Relaxed structures: I41/amd Sn(101) on I4/mmm MoSi2(001)

6 cells of Sn(101) on 11 of MoSi2(001), with [3-1-3] along [130]; the film is strained by −0.5% and −2.9% in the plane and +2.1% along its normal. The learned potential PET-MAD placed the film on the substrate, for up to three pairs of terminations. DFT then relaxed up to 6 Å on each side of the interface, with the rest of the substrate held and the rest of the film rigid, and the same atoms of each slab alone.

The interface (Mo33Si66Sn60), relaxed in r2SCAN+rVV10:
159
Lattice="3.1979 9.5937 0 -9.5937 6.3958 0 0 0 38.4" pbc="T T F"
Si -1.596 1.596 6.997
Si -4.794 4.794 6.997
Si -1.597 4.794 6.997
Si -7.992 7.992 6.997
Si -4.794 7.992 6.997
Si -1.597 7.992 6.997
Si 1.601 7.992 6.997
Si -7.992 11.19 6.997
Si -4.794 11.19 6.997
Si -1.597 11.19 6.997
Si -4.794 14.388 6.997
Mo -3.198 3.196 8.237
Mo 0 3.196 8.237
Mo -6.396 6.394 8.237
Mo -3.198 6.394 8.237
Mo 0 6.394 8.237
Mo -6.396 9.592 8.237
Mo -3.198 9.592 8.237
Mo 0 9.592 8.237
Mo 3.198 9.592 8.237
Mo -6.396 12.79 8.237
Mo -3.198 12.79 8.237
Si -1.599 1.598 9.493
Si -4.796 4.796 9.493
Si -1.599 4.795 9.493
Si 1.599 4.796 9.493
Si -7.994 7.993 9.493
Si -4.796 7.993 9.493
Si -1.599 7.993 9.493
Si 1.599 7.993 9.493
Si -4.796 11.191 9.493
Si -1.599 11.191 9.493
Si -4.796 14.389 9.493
Si 0 0 10.796
Si -3.198 3.198 10.796
Si 0 3.198 10.796
Si -6.396 6.396 10.796
Si -3.198 6.396 10.796
Si 0 6.396 10.796
Si -6.396 9.594 10.796
Si -3.198 9.594 10.796
Si 0 9.594 10.796
Si -6.396 12.792 10.796
Si -3.198 12.792 10.796
Mo -1.599 1.599 12.068
Mo -4.797 4.797 12.068
Mo -1.599 4.797 12.068
Mo 1.599 4.797 12.068
Mo -7.995 7.995 12.068
Mo -4.797 7.995 12.068
Mo -1.599 7.995 12.068
Mo 1.599 7.995 12.068
Mo -4.797 11.193 12.068
Mo -1.599 11.193 12.068
Mo -4.797 14.391 12.068
Si 0 0.003 13.371
Si -3.19 3.197 13.389
Si -0.002 3.205 13.387
Si -6.398 6.393 13.36
Si -3.196 6.387 13.384
Si -0.008 6.395 13.389
Si -6.403 9.599 13.364
Si -3.199 9.592 13.364
Si 0.002 9.592 13.372
Si -6.403 12.791 13.365
Si -3.196 12.791 13.365
Si -1.585 1.612 14.7
Si -4.784 4.776 14.695
Si -1.606 4.788 14.745
Si 1.579 4.811 14.698
Si -7.997 8.01 14.672
Si -4.801 7.986 14.653
Si -1.617 7.982 14.688
Si 1.594 7.995 14.67
Si -4.804 11.198 14.653
Si -1.597 11.19 14.669
Si -4.799 14.381 14.651
Mo -9.564 6.385 15.926
Mo -6.402 6.378 15.893
Mo -6.391 9.628 15.908
Mo -3.219 9.584 15.911
Mo -0.004 9.589 15.912
Mo -6.392 12.812 15.931
Mo -3.217 12.777 15.936
Mo -3.237 6.396 16.046
Mo -0.019 6.412 16.006
Mo -3.207 3.176 16.067
Mo 0.032 3.184 16.073
Si -4.908 8.047 17.149
Si -1.562 1.509 17.218
Si -4.901 4.772 17.247
Si -7.866 7.946 17.196
Si -1.658 8.05 17.222
Si 1.654 8.025 17.175
Si -1.696 11.129 17.172
Si -4.791 11.227 17.206
Si -4.77 14.366 17.198
Si -1.603 4.796 17.301
Si -7.906 11.262 17.26
Sn 0.516 3.155 19.124
Sn -3.431 2.624 19.19
Sn -3.675 6.681 19.157
Sn 0.209 7.557 19.35
Sn -6.375 8.241 19.661
Sn -1.986 9.583 19.718
Sn -4.708 10.659 19.76
Sn -7.095 12.222 19.813
Sn -5.271 14.627 19.758
Sn -1.03 0.745 19.856
Sn -5.59 4.428 20.034
Sn -1.415 5.092 20.1
Sn -7.382 6.792 22.142
Sn -3.143 7.84 22.18
Sn 1.097 8.836 22.245
Sn -3.72 12.079 22.183
Sn -2.631 3.456 22.302
Sn -7.961 10.99 22.325
Sn -1.174 10.666 22.804
Sn -0.019 2.187 22.876
Sn -4.801 5.431 22.853
Sn -5.873 13.974 22.934
Sn -0.592 6.487 22.955
Sn -5.346 9.686 22.966
Sn -1.757 4.665 25.04
Sn -6.554 7.863 25.04
Sn -2.29 8.929 25.04
Sn 1.973 9.995 25.04
Sn -7.087 12.127 25.04
Sn -2.823 13.193 25.04
Sn -3.432 2.287 25.749
Sn 0.832 3.353 25.749
Sn -8.229 5.485 25.749
Sn -3.965 6.551 25.749
Sn 0.299 7.617 25.749
Sn -4.498 10.815 25.749
Sn -0.373 1.569 27.842
Sn -5.17 4.767 27.842
Sn -0.906 5.833 27.842
Sn -5.703 9.031 27.842
Sn -1.439 10.097 27.842
Sn -6.236 13.295 27.842
Sn -2.574 3.465 28.674
Sn -7.37 6.663 28.674
Sn -3.107 7.729 28.674
Sn 1.157 8.795 28.674
Sn -7.903 10.927 28.674
Sn -3.639 11.993 28.674
Sn 0.361 2.583 30.651
Sn -4.436 5.781 30.651
Sn -0.172 6.847 30.651
Sn -4.968 10.045 30.651
Sn -0.705 11.111 30.651
Sn -5.501 14.309 30.651
Sn -1.846 4.478 31.462
Sn -6.643 7.676 31.462
Sn -2.379 8.742 31.462
Sn 1.885 9.808 31.462
Sn -7.176 11.94 31.462
Sn -2.912 13.006 31.462

The strained slab of I41/amd Sn(101) alone (Sn60), relaxed in r2SCAN+rVV10:
60
Lattice="3.1979 9.5937 0 -9.5937 6.3958 0 0 0 25.6" pbc="T T F"
Sn -3.425 2.526 6.666
Sn 0.843 3.603 6.652
Sn -8.206 5.752 6.667
Sn -3.947 6.803 6.68
Sn 0.313 7.867 6.659
Sn -4.485 11.066 6.672
Sn -0.835 1.25 7.567
Sn -5.631 4.439 7.56
Sn -1.361 5.507 7.567
Sn -6.171 8.706 7.557
Sn -1.904 9.762 7.559
Sn -6.693 12.982 7.563
Sn -2.679 3.543 9.446
Sn 1.051 8.872 9.444
Sn -8.01 11.006 9.436
Sn -7.475 6.745 9.456
Sn -3.21 7.809 9.461
Sn -3.745 12.075 9.453
Sn -4.874 5.445 10.347
Sn -5.411 9.711 10.348
Sn -1.143 10.775 10.346
Sn -0.076 2.252 10.353
Sn -0.605 6.512 10.352
Sn -5.94 13.976 10.353
Sn -1.812 4.715 12.458
Sn -6.608 7.913 12.458
Sn -2.345 8.979 12.458
Sn 1.919 10.045 12.458
Sn -7.141 12.177 12.458
Sn -2.878 13.243 12.458
Sn -3.486 2.337 13.167
Sn 0.778 3.403 13.167
Sn -8.283 5.535 13.167
Sn -4.019 6.601 13.167
Sn 0.245 7.667 13.167
Sn -4.552 10.865 13.167
Sn -0.427 1.619 15.26
Sn -5.224 4.817 15.26
Sn -0.96 5.883 15.26
Sn -5.757 9.081 15.26
Sn -1.493 10.146 15.26
Sn -6.29 13.344 15.26
Sn -2.628 3.515 16.092
Sn -7.425 6.713 16.092
Sn -3.161 7.779 16.092
Sn 1.103 8.845 16.092
Sn -7.957 10.976 16.092
Sn -3.694 12.043 16.092
Sn 0.307 2.633 18.069
Sn -4.49 5.831 18.069
Sn -0.226 6.897 18.069
Sn -5.023 10.095 18.069
Sn -0.759 11.161 18.069
Sn -5.556 14.358 18.069
Sn -1.901 4.528 18.881
Sn -6.697 7.726 18.881
Sn -2.434 8.792 18.881
Sn 1.83 9.858 18.881
Sn -7.23 11.99 18.881
Sn -2.967 13.056 18.881
